Relaxed structures: BaV2O6

In BaV2O6, one O atom in 36 (site 2 of 3) was replaced by N, F or P. All runs used one cell of 54 atoms, in which the atoms and the lattice relaxed.

BaV2O6 (C2/m), relaxed in r2SCAN:
{"group": "C2/m", "cell": {"a": 11.832, "b": 3.753, "c": 7.459, "beta": 100.01}, "sites": [["Ba", "2a", 0, 0, 0], ["O", "4i", 0.1314, 0.5, 0.1736], ["O", "4i", 0.1368, 0, 0.7543], ["O", "4i", 0.2411, 0, 0.401], ["V", "4i", 0.2482, 0.5, 0.3364]]}

N substituting for O (site 2 of 3) in BaV2O6 (C2/m), 1 in 36, spin-polarized, relaxed in PBEsol:
54
Lattice="4.4343 5.6144 7.422 4.4343 -5.6144 7.422 7.3293 -5.6144 -7.1766" pbc="T T T"
O 9.514 -7.493 -2.744
O 9.514 -3.736 -2.744
V 9.333 -5.614 -2.268
O 7.816 -5.614 -1.675
O 7.857 -1.875 -1.604
O 4.612 -3.741 -1.169
O 10.499 -9.348 -1.031
O 10.484 -5.614 -1.04
O 10.499 -1.881 -1.031
Ba 5.883 -5.614 0.115
Ba 5.887 -1.871 0.119
Ba 11.757 -7.474 0.244
Ba 11.757 -3.755 0.244
O 7.149 -3.745 1.413
O 7.149 0 1.415
O 3.921 -1.872 1.859
O 9.789 -7.484 1.984
O 9.789 -3.745 1.984
O 9.79 0 1.98
V 2.422 -1.902 2.498
V 8.3 -7.486 2.633
V 8.3 -3.743 2.633
V 8.303 0 2.633
N 2.293 0 2.928
O 8.132 -5.614 3.106
O 8.133 -1.871 3.106
O 8.133 1.871 3.106
O 8.062 -7.486 4.561
O 8.062 -3.743 4.561
O 8.064 0 4.561
O 13.959 -5.614 4.711
V 7.899 -5.614 5.033
V 7.894 -1.872 5.034
V 7.894 1.872 5.034
V 13.782 -7.478 5.172
V 13.782 -3.751 5.172
O 6.413 -5.614 5.69
O 6.406 -1.871 5.686
O 6.406 1.871 5.686
O 12.291 -3.739 5.818
O 9.057 -5.614 6.245
O 9.046 -1.874 6.253
Ba 4.439 -5.614 7.415
Ba 10.321 -3.743 7.541
O 5.676 -3.735 8.722
O 5.706 0 8.721
O 5.676 3.735 8.722
O 11.583 -1.869 8.835
O 8.356 -3.743 9.281
O 8.346 0 9.283
V 6.857 -3.712 9.92
V 6.859 0 9.94
O 6.685 -1.85 10.425
O 6.685 1.85 10.425

F substituting for O (site 2 of 3) in BaV2O6 (C2/m), 1 in 36, spin-polarized, relaxed in PBEsol:
54
Lattice="4.4237 5.6728 7.3642 4.4237 -5.6728 7.3642 7.3409 -5.6728 -7.1381" pbc="T T T"
O 9.507 -7.518 -2.78
O 9.507 -3.828 -2.78
V 9.357 -5.673 -2.225
O 7.876 -5.673 -1.571
O 7.85 -1.92 -1.628
O 4.634 -3.787 -1.162
O 10.516 -9.433 -1.085
O 10.516 -1.913 -1.085
O 10.497 -5.673 -1.009
Ba 5.882 -5.673 0.135
Ba 5.882 -1.891 0.122
Ba 11.77 -7.584 0.246
Ba 11.77 -3.761 0.246
O 7.139 -3.78 1.407
O 7.133 0 1.406
O 3.921 -1.938 1.868
O 9.786 -7.565 1.965
O 9.786 -3.781 1.965
O 9.779 0 1.954
V 2.417 -2.062 2.484
V 8.298 -7.565 2.619
V 8.298 -3.781 2.619
V 8.295 0 2.615
F 2.293 0 2.887
O 8.137 -5.673 3.074
O 8.137 -1.89 3.075
O 8.137 1.89 3.075
O 8.062 -7.565 4.534
O 8.062 -3.781 4.534
O 8.054 0 4.532
O 13.914 -5.673 4.609
V 7.9 -5.673 4.989
V 7.897 -1.89 4.992
V 7.897 1.89 4.992
V 13.762 -7.581 5.084
V 13.762 -3.764 5.084
O 6.411 -5.673 5.638
O 6.411 -1.895 5.649
O 6.411 1.895 5.649
O 12.273 -3.753 5.736
O 9.056 -5.673 6.203
O 9.057 -1.886 6.202
Ba 10.306 -3.782 7.486
O 5.695 0 8.592
O 5.648 -3.816 8.674
O 5.648 3.816 8.674
O 11.563 -1.893 8.771
O 8.345 -3.735 9.233
O 8.336 0 9.21
V 6.84 -3.611 9.848
V 6.832 0 9.828
O 6.649 -1.843 10.272
O 6.649 1.843 10.272
Ba 8.828 0 14.695

F substituting for O (site 2 of 3) in BaV2O6 (C2/m), 1 in 36, spin-polarized, relaxed in r2SCAN:
54
Lattice="4.0128 5.7141 7.223 4.0128 -5.7141 7.223 7.1551 -5.7141 -7.2991" pbc="T T T"
O 8.994 -7.638 -3.039
O 8.994 -3.79 -3.039
V 8.718 -5.714 -2.526
O 7.126 -5.714 -2.178
O 7.157 -1.886 -2.155
O 9.661 -9.522 -1.181
O 9.728 -5.714 -1.151
O 9.661 -1.906 -1.181
O 4.142 -3.804 -1.086
Ba 11.135 -7.616 -0.12
Ba 5.638 -5.714 -0.051
Ba 11.135 -3.812 -0.12
Ba 5.601 -1.908 0.012
O 7.072 -3.809 1.088
O 7.046 0 1.098
O 9.59 -7.62 2.047
O 9.59 -3.808 2.047
O 9.572 0 2.023
O 3.924 -1.955 2.072
V 8.026 -7.618 2.466
V 8.026 -3.81 2.466
V 2.357 -2.1 2.467
V 8.016 0 2.465
O 7.776 -5.714 2.882
O 7.768 -1.904 2.883
F 2.165 0 2.852
O 7.768 1.904 2.883
O 13.025 -5.714 4.212
O 7.509 -7.617 4.324
O 7.509 -3.811 4.324
O 7.5 0 4.329
V 12.734 -7.6 4.661
V 7.246 -5.714 4.735
V 12.734 -3.828 4.661
V 7.235 -1.906 4.737
V 7.235 1.906 4.737
O 5.674 -5.714 5.124
O 11.17 -3.828 5.068
O 5.662 -1.92 5.118
O 5.662 1.92 5.118
O 8.175 -5.714 6.129
O 8.155 -1.91 6.137
Ba 9.614 -3.806 7.234
O 5.507 0 8.215
O 11.085 -1.905 8.311
O 5.383 -3.843 8.356
O 5.383 3.843 8.356
O 7.937 -3.759 9.295
O 7.983 0 9.266
V 6.406 0 9.624
V 6.369 -3.614 9.69
O 6.101 -1.843 10.039
O 6.101 1.843 10.039
Ba 7.997 0 14.387

P substituting for O (site 2 of 3) in BaV2O6 (C2/m), 1 in 36, spin-polarized, relaxed in PBEsol:
54
Lattice="4.4463 5.6309 7.4387 4.4463 -5.6309 7.4387 7.2311 -5.6309 -7.1222" pbc="T T T"
O 9.363 -7.481 -2.822
O 9.363 -3.781 -2.822
V 9.3 -5.631 -2.264
V 9.089 -1.904 -2.134
O 7.854 -5.631 -1.538
O 7.741 -2.098 -1.266
O 4.705 -3.762 -1.155
O 10.425 -9.345 -1.121
O 10.485 -5.631 -1.088
O 10.425 -1.917 -1.121
Ba 5.713 -1.865 0.379
O 7.143 0 1.504
O 7.058 -3.781 1.554
O 3.782 -2.856 1.759
O 9.738 -7.518 1.936
O 9.738 -3.744 1.936
O 9.802 0 1.989
V 2.434 -2.192 2.407
P 3.459 0 2.483
V 8.294 -7.507 2.682
V 8.294 -3.755 2.682
V 8.331 0 2.684
O 8.167 -1.878 3.148
O 8.167 1.878 3.148
O 8.197 -5.631 3.163
O 13.385 -7.431 3.39
O 13.385 -3.831 3.39
O 8.146 -7.507 4.615
O 8.146 -3.754 4.615
O 8.146 0 4.607
O 13.528 -5.631 4.929
V 7.972 -5.631 5.079
V 7.991 -1.877 5.079
V 7.991 1.877 5.079
V 13.536 -3.727 5.305
O 6.468 -5.631 5.695
O 6.506 -1.872 5.743
O 6.506 1.872 5.743
O 12.188 -3.533 6.173
O 9.094 -5.631 6.326
O 9.151 -1.869 6.283
Ba 4.469 -1.901 7.367
Ba 4.469 1.901 7.367
Ba 10.159 -3.766 7.818
Ba 10.077 0 7.841
O 5.609 0 8.645
O 5.771 -3.834 8.655
O 5.771 3.834 8.655
O 11.505 -1.85 8.993
O 8.229 -2.775 9.198
O 8.092 0 9.657
V 6.88 -3.439 9.846
V 6.526 0 10.059
Ba 8.863 0 14.716
